Relaxed structures: Fd-3m Ge(100) on I41/amd Mg2NF(100)

5 cells of Ge(100) on 2 of Mg2NF(100), with [011] along [010]; the film is strained by +3.9% and −0.2% in the plane and −1.7% along its normal. The learned potential PET-MAD placed the film on the substrate, for up to three pairs of terminations. DFT then relaxed up to 6 Å on each side of the interface, with the rest of the substrate held and the rest of the film rigid, and the same atoms of each slab alone.

The interface (F36Ge80H10Mg72N36), relaxed in r2SCAN+rVV10:
234
Lattice="4.1561 0 0 0 19.973 0 0 0 53.76" pbc="T T F"
F 2.077 7.616 6.593
F 4.151 9.858 6.593
F 2.077 17.602 6.593
F 4.151 19.844 6.593
N 2.075 2.478 6.743
Mg 4.152 2.887 6.654
Mg 2.074 4.595 6.655
N 4.152 5.004 6.741
N 2.075 12.465 6.743
Mg 4.152 12.873 6.654
Mg 2.074 14.582 6.655
N 4.152 14.991 6.741
Mg 2.077 0.443 6.77
Mg 4.149 7.041 6.769
Mg 2.077 10.43 6.77
Mg 4.149 17.027 6.769
N 2.075 0.006 8.801
Mg 2.076 2.165 8.828
F 4.154 2.517 8.849
F 2.076 4.97 8.848
Mg 4.154 5.32 8.827
N 4.154 7.48 8.8
Mg 2.076 7.857 8.771
Mg 4.154 9.614 8.774
N 2.075 9.992 8.801
Mg 2.076 12.152 8.828
F 4.154 12.503 8.849
F 2.076 14.957 8.848
Mg 4.154 15.307 8.827
N 4.154 17.466 8.8
Mg 2.076 17.844 8.771
Mg 4.154 19.601 8.774
Mg 2.077 0.367 10.893
N 2.077 2.494 10.913
Mg 4.155 2.865 10.905
Mg 2.077 4.623 10.906
N 4.155 4.994 10.912
Mg 4.155 7.12 10.893
F 2.077 7.51 10.883
F 4.156 9.967 10.882
Mg 2.077 10.353 10.893
N 2.077 12.48 10.913
Mg 4.155 12.851 10.905
Mg 2.077 14.609 10.906
N 4.155 14.981 10.912
Mg 4.155 17.107 10.893
F 2.077 17.497 10.883
F 4.156 19.953 10.882
N 2.078 0 12.979
Mg 2.078 2.128 12.979
F 0 2.497 12.979
F 2.078 4.993 12.979
Mg 0 5.362 12.979
N 0 7.49 12.979
Mg 2.078 7.859 12.979
Mg 0 9.618 12.979
N 2.078 9.986 12.979
Mg 2.078 12.114 12.979
F 0 12.483 12.979
F 2.078 14.98 12.979
Mg 0 15.348 12.979
N 0 17.476 12.979
Mg 2.078 17.845 12.979
Mg 0 19.604 12.979
F 0 0 15.057
Mg 2.078 0.369 15.057
N 2.078 2.497 15.057
Mg 0 2.865 15.057
Mg 2.078 4.625 15.057
N 0 4.993 15.057
Mg 0 7.121 15.057
F 2.078 7.49 15.057
F 0 9.986 15.057
Mg 2.078 10.355 15.057
N 2.078 12.483 15.057
Mg 0 12.852 15.057
Mg 2.078 14.611 15.057
N 0 14.98 15.057
Mg 0 17.108 15.057
F 2.078 17.476 15.057
N 2.078 0 17.136
Mg 2.078 2.128 17.136
F 0 2.497 17.136
F 2.078 4.993 17.136
Mg 0 5.362 17.136
N 0 7.49 17.136
Mg 2.078 7.859 17.136
Mg 0 9.618 17.136
N 2.078 9.986 17.136
Mg 2.078 12.114 17.136
F 0 12.483 17.136
F 2.078 14.98 17.136
Mg 0 15.348 17.136
N 0 17.476 17.136
Mg 2.078 17.845 17.136
Mg 0 19.604 17.136
F 2.074 17.351 19.149
F 4.154 0.127 19.172
Mg 2.077 0.405 19.189
N 2.077 2.51 19.235
Mg 0 2.854 19.248
N 2.073 12.463 19.216
Mg 4.151 12.853 19.196
Mg 2.071 14.61 19.184
N 4.149 14.949 19.17
Mg 4.152 17.056 19.166
Mg 2.088 4.615 19.261
N 0.012 5.021 19.283
Mg 0.011 7.172 19.29
F 2.09 7.597 19.301
F 0.001 9.879 19.277
Mg 2.079 10.327 19.265
F 2.058 14.829 21.24
Mg 4.141 15.328 21.241
N 4.15 17.458 21.171
Mg 2.069 17.813 21.169
Mg 4.152 19.56 21.202
N 2.072 19.94 21.205
Mg 2.071 12.256 21.289
F 4.146 12.667 21.346
Mg 2.058 2.071 21.352
F 4.139 2.536 21.396
Mg 0.033 5.305 21.385
N 2.082 10.077 21.395
F 2.125 4.706 21.459
N 0.025 7.479 21.453
Mg 2.099 7.884 21.488
Mg 0.008 9.699 21.459
F 2.147 6.741 23.307
F 4.124 10.792 23.277
N 4.118 15.136 23.273
Mg 4.099 17.217 23.279
F 2.104 17.783 23.272
F 4.141 19.521 23.272
Mg 2.1 19.969 23.29
Mg 2.073 10.593 23.44
Mg 4.138 13.036 23.444
N 2.067 2.174 23.515
Mg 4.111 2.623 23.535
Mg 0.056 7.03 23.548
Mg 2.043 14.904 23.468
Mg 2.135 4.574 23.582
N 0.073 4.809 23.589
N 2.046 12.728 23.556
Ge 1.526 8.904 25.35
Ge 1.222 1.499 25.44
Ge 2.233 12.893 25.503
Ge 0.162 5.002 25.657
Ge 0.917 17.286 25.802
Ge 1.762 15.146 26.697
Ge 1.955 19.307 26.667
Ge 1.516 6.96 26.758
Ge 1.586 10.887 26.823
Ge 1.746 3.333 26.868
Ge 3.804 15.118 28.135
Ge 3.95 19.192 28.13
Ge 3.646 7.113 28.197
Ge 3.674 11.078 28.22
Ge 3.814 3.195 28.27
Ge 3.782 1.167 29.639
Ge 3.749 9.097 29.643
Ge 3.765 13.124 29.598
Ge 3.795 17.146 29.569
Ge 3.76 5.169 29.673
Ge 1.692 1.15 31.002
Ge 1.692 5.144 31.002
Ge 1.692 9.139 31.002
Ge 1.692 13.133 31.002
Ge 1.692 17.128 31.002
Ge 1.692 3.147 32.424
Ge 1.692 7.142 32.424
Ge 1.692 11.136 32.424
Ge 1.692 15.131 32.424
Ge 1.692 19.125 32.424
Ge 3.77 3.147 33.784
Ge 3.77 7.141 33.784
Ge 3.77 11.136 33.784
Ge 3.77 15.131 33.784
Ge 3.77 19.125 33.784
Ge 3.77 1.15 35.206
Ge 3.77 5.144 35.206
Ge 3.77 9.139 35.206
Ge 3.77 13.133 35.206
Ge 3.77 17.128 35.206
Ge 1.692 1.15 36.566
Ge 1.692 5.144 36.566
Ge 1.692 9.139 36.566
Ge 1.692 13.133 36.566
Ge 1.692 17.128 36.566
Ge 1.692 3.147 37.988
Ge 1.692 7.142 37.988
Ge 1.692 11.136 37.988
Ge 1.692 15.131 37.988
Ge 1.692 19.125 37.988
Ge 3.77 3.147 39.348
Ge 3.77 7.141 39.348
Ge 3.77 11.136 39.348
Ge 3.77 15.131 39.348
Ge 3.77 19.125 39.348
Ge 3.77 1.15 40.77
Ge 3.77 5.144 40.77
Ge 3.77 9.139 40.77
Ge 3.77 13.133 40.77
Ge 3.77 17.128 40.77
Ge 1.692 1.152 42.132
Ge 1.692 5.147 42.132
Ge 1.692 9.141 42.132
Ge 1.692 13.136 42.132
Ge 1.692 17.13 42.132
Ge 1.697 3.151 43.563
Ge 1.697 7.146 43.563
Ge 1.697 11.14 43.563
Ge 1.697 15.135 43.563
Ge 1.697 19.129 43.563
Ge 3.775 3.155 44.916
Ge 3.775 7.149 44.916
Ge 3.775 11.144 44.916
Ge 3.775 15.139 44.916
Ge 3.775 19.133 44.916
Ge 3.776 1.158 46.299
Ge 3.776 5.152 46.299
Ge 3.776 9.147 46.299
Ge 3.776 13.142 46.299
Ge 3.776 17.136 46.299
H 0.827 1.162 47.227
H 2.567 1.158 47.224
H 0.827 5.157 47.227
H 2.567 5.153 47.224
H 2.567 9.148 47.224
H 0.827 9.151 47.227
H 0.827 13.146 47.227
H 2.567 13.142 47.224
H 0.827 17.14 47.227
H 2.567 17.137 47.224

The strained slab of Fd-3m Ge(100) alone (Ge80H10), relaxed in r2SCAN+rVV10:
90
Lattice="4.1561 0 0 0 19.973 0 0 0 35.84" pbc="T T F"
Ge 0.789 1.123 7.197
Ge 0.788 5.118 7.196
Ge 0.789 9.112 7.196
Ge 0.789 13.106 7.196
Ge 0.79 17.101 7.197
Ge 1.745 3.12 8.312
Ge 1.745 7.114 8.312
Ge 1.745 11.109 8.312
Ge 1.745 15.103 8.312
Ge 1.745 19.098 8.312
Ge 3.772 3.12 9.751
Ge 3.772 7.115 9.751
Ge 3.772 11.109 9.751
Ge 3.772 15.104 9.751
Ge 3.772 19.099 9.751
Ge 3.79 1.123 11.191
Ge 3.79 5.117 11.191
Ge 3.79 9.112 11.191
Ge 3.79 13.106 11.191
Ge 3.79 17.101 11.191
Ge 1.707 1.122 12.567
Ge 1.707 5.116 12.567
Ge 1.707 9.111 12.567
Ge 1.707 13.105 12.567
Ge 1.707 17.1 12.567
Ge 1.707 3.119 13.99
Ge 1.707 7.114 13.99
Ge 1.707 11.108 13.99
Ge 1.707 15.103 13.99
Ge 1.707 19.097 13.99
Ge 3.785 3.119 15.35
Ge 3.785 7.114 15.35
Ge 3.785 11.108 15.35
Ge 3.785 15.103 15.35
Ge 3.785 19.097 15.35
Ge 3.785 1.122 16.772
Ge 3.785 5.116 16.772
Ge 3.785 9.111 16.772
Ge 3.785 13.105 16.772
Ge 3.785 17.1 16.772
Ge 1.707 1.122 18.132
Ge 1.707 5.116 18.132
Ge 1.707 9.111 18.132
Ge 1.707 13.105 18.132
Ge 1.707 17.1 18.132
Ge 1.707 3.119 19.554
Ge 1.707 7.114 19.554
Ge 1.707 11.108 19.554
Ge 1.707 15.103 19.554
Ge 1.707 19.097 19.554
Ge 3.785 3.119 20.914
Ge 3.785 7.114 20.914
Ge 3.785 11.108 20.914
Ge 3.785 15.103 20.914
Ge 3.785 19.097 20.914
Ge 3.785 1.122 22.336
Ge 3.785 5.116 22.336
Ge 3.785 9.111 22.336
Ge 3.785 13.105 22.336
Ge 3.785 17.1 22.336
Ge 1.708 1.124 23.697
Ge 1.708 5.119 23.697
Ge 1.708 9.113 23.697
Ge 1.708 13.108 23.697
Ge 1.708 17.102 23.697
Ge 1.713 3.123 25.128
Ge 1.713 7.118 25.128
Ge 1.713 11.112 25.128
Ge 1.713 15.107 25.128
Ge 1.713 19.101 25.128
Ge 3.791 3.127 26.482
Ge 3.791 7.121 26.482
Ge 3.791 11.116 26.482
Ge 3.791 15.111 26.482
Ge 3.791 19.105 26.482
Ge 3.792 1.13 27.865
Ge 3.792 5.124 27.865
Ge 3.792 9.119 27.865
Ge 3.792 13.114 27.865
Ge 3.792 17.108 27.865
H 0.843 1.134 28.793
H 2.583 1.13 28.79
H 0.843 5.129 28.793
H 2.583 5.125 28.79
H 0.843 9.123 28.793
H 2.583 9.12 28.79
H 0.843 13.118 28.793
H 2.583 13.114 28.79
H 0.843 17.113 28.793
H 2.583 17.109 28.79
